Relaxed crystal structures

Hf3B2N2 (R3m), relaxed in r2SCAN:
{"group": "R3m", "cell": {"a": 3.151, "c": 26.901}, "sites": [["Hf", "3a", 0, 0, 0], ["Hf", "3a", 0, 0, 0.1085], ["Hf", "3a", 0, 0, 0.2356], ["N", "3a", 0, 0, 0.3846], ["N", "3a", 0, 0, 0.6216], ["B", "3a", 0, 0, 0.8375], ["B", "3a", 0, 0, 0.505]]}

Hf3B2N2 (P-6m2), relaxed in r2SCAN:
{"group": "P-6m2", "cell": {"a": 3.139, "c": 8.918}, "sites": [["Hf", "1a", 0, 0, 0], ["Hf", "2i", "2/3", "1/3", 0.3057], ["N", "2h", "1/3", "2/3", 0.1516], ["B", "1b", 0, 0, 0.5], ["B", "1d", "1/3", "2/3", 0.5]]}

Hf2WB2 (P4/mbm), relaxed in r2SCAN:
{"group": "P4/mbm", "cell": {"a": 6.283, "c": 3.378}, "sites": [["W", "2a", 0, 0, 0], ["Hf", "4h", 0.1833, 0.6833, 0.5], ["B", "4g", 0.3945, 0.8945, 0]]}

ScHf3B2N3 (P3m1), relaxed in r2SCAN:
{"group": "P3m1", "cell": {"a": 3.164, "c": 11.396}, "sites": [["Hf", "1a", 0, 0, 0], ["N", "1c", "2/3", "1/3", 0.1214], ["Sc", "1b", "1/3", "2/3", 0.2298], ["N", "1a", 0, 0, 0.3519], ["Hf", "1c", "2/3", "1/3", 0.4638], ["N", "1b", "1/3", "2/3", 0.5749], ["Hf", "1a", 0, 0, 0.6997], ["B", "1b", "1/3", "2/3", 0.853], ["B", "1c", "2/3", "1/3", 0.8466]]}

Hf2MoB2 (P4/mbm), relaxed in r2SCAN:
{"group": "P4/mbm", "cell": {"a": 6.289, "c": 3.367}, "sites": [["Mo", "2a", 0, 0, 0], ["Hf", "4h", 0.1845, 0.6845, 0.5], ["B", "4g", 0.3967, 0.8967, 0]]}

Hf2MoB2 (P4/mbm), relaxed in PBEsol:
{"group": "P4/mbm", "cell": {"a": 6.24, "c": 3.348}, "sites": [["Mo", "2a", 0, 0, 0], ["Hf", "4h", 0.1839, 0.6839, 0.5], ["B", "4g", 0.396, 0.896, 0]]}

HfZr2 (P6/mmm), relaxed in PBEsol:
{"group": "P6/mmm", "cell": {"a": 4.947, "c": 3.09}, "sites": [["Hf", "1a", 0, 0, 0], ["Zr", "2d", "1/3", "2/3", 0.5]]}

Hf2BN (R3m), relaxed in r2SCAN:
{"group": "R3m", "cell": {"a": 3.174, "c": 34.087}, "sites": [["Hf", "3a", 0, 0, 0], ["Hf", "3a", 0, 0, 0.7463], ["Hf", "3a", 0, 0, 0.4901], ["Hf", "3a", 0, 0, 0.8997], ["N", "3a", 0, 0, 0.3752], ["N", "3a", 0, 0, 0.1164], ["B", "3a", 0, 0, 0.2822], ["B", "3a", 0, 0, 0.6172]]}
